Relaxed surfaces of MgHf14N14Cl14 (R-3)

Miller indices refer to the conventional cell with roughly a = 9.4 Å, c = 28.0 Å. A slab's termination, or an adsorbate's site, needn't be the most stable one. Unless it was free, the lattice is the bulk crystal's, which may come from another functional.

A (0001) slab (28 Cl, 28 Hf, 2 Mg and 28 N atoms), relaxed in r2SCAN with the first 36 atoms held:
86
Lattice="9.5199 0 0 -4.76 8.2445 0 0 0 32.5515" pbc="T T F"
N 4.152 0.733 13.148
N 6.809 3.229 13.148
N 3.319 4.282 13.148
N 0 5.496 13.138
N 0.697 1.969 13.158
N -3.403 6.657 13.158
N 2.706 7.863 13.158
Hf 6.158 1.248 13.517
Hf 2.762 2.287 13.517
Hf -0.674 3.534 13.507
Hf 5.36 4.709 13.517
Hf 2.036 5.894 13.507
Hf -1.362 7.061 13.507
Hf 0 0 13.557
Cl 2.062 0.398 15.36
Cl 8.144 1.587 15.36
Cl 4.76 2.748 15.356
Cl 4.073 6.259 15.36
Cl 1.293 3.982 15.518
Cl -1.958 5.133 15.518
Cl 0.665 7.373 15.518
Mg 0 5.496 17.034
Cl -0.665 3.619 18.549
Cl 1.958 5.859 18.549
Cl -1.293 7.01 18.549
Cl 0 0 18.711
Cl 6.136 1.161 18.707
Cl 2.698 2.35 18.707
Cl 5.447 4.733 18.707
Hf 1.998 0.461 20.55
Hf 8.122 1.5 20.55
Hf 4.76 2.748 20.51
Hf 4.16 6.284 20.55
Hf 1.362 3.932 20.56
Hf -2.036 5.099 20.56
Hf 0.674 7.458 20.56
Mg 0 0 5.284
Cl 2.034 0.38 9.179
Cl 8.174 1.572 9.179
Cl 4.76 2.748 9.171
Cl 1.372 3.915 9.176
Cl -2.056 5.099 9.176
Cl 4.072 6.293 9.179
Cl 0.684 7.475 9.176
Hf 4.106 0.771 10.973
Hf 0.687 1.949 10.99
Hf 6.799 3.17 10.973
Hf 3.375 4.303 10.973
Hf 0 5.496 10.967
Hf -3.416 6.675 10.99
Hf 2.729 7.865 10.99
N 0 0 11.427
N 6.146 1.214 11.405
N 2.738 2.315 11.405
N -0.669 3.534 11.397
N 5.396 4.716 11.405
N 2.034 5.898 11.397
N -1.365 7.057 11.397
N 4.057 0.774 20.92
N 0.616 2.003 20.937
N 6.821 3.126 20.92
N 3.402 4.344 20.92
N 0 5.496 20.922
N -3.333 6.709 20.937
N 2.717 7.777 20.937
N 4.76 2.748 22.639
N 2.021 0.43 22.669
N 8.137 1.535 22.669
N 1.364 3.937 22.67
N -2.033 5.095 22.67
N 4.122 6.279 22.669
N 0.669 7.457 22.67
Hf 4.071 0.798 23.082
Hf 0.656 1.976 23.103
Hf 6.793 3.127 23.082
Hf 3.416 4.319 23.082
Hf 0 5.496 23.1
Hf -3.377 6.688 23.103
Hf 2.721 7.825 23.103
Cl 0 0 24.906
Cl 6.104 1.178 24.893
Cl 2.728 2.369 24.893
Cl -0.683 3.522 24.896
Cl 5.448 4.697 24.893
Cl 2.051 5.891 24.896
Cl -1.368 7.075 24.896
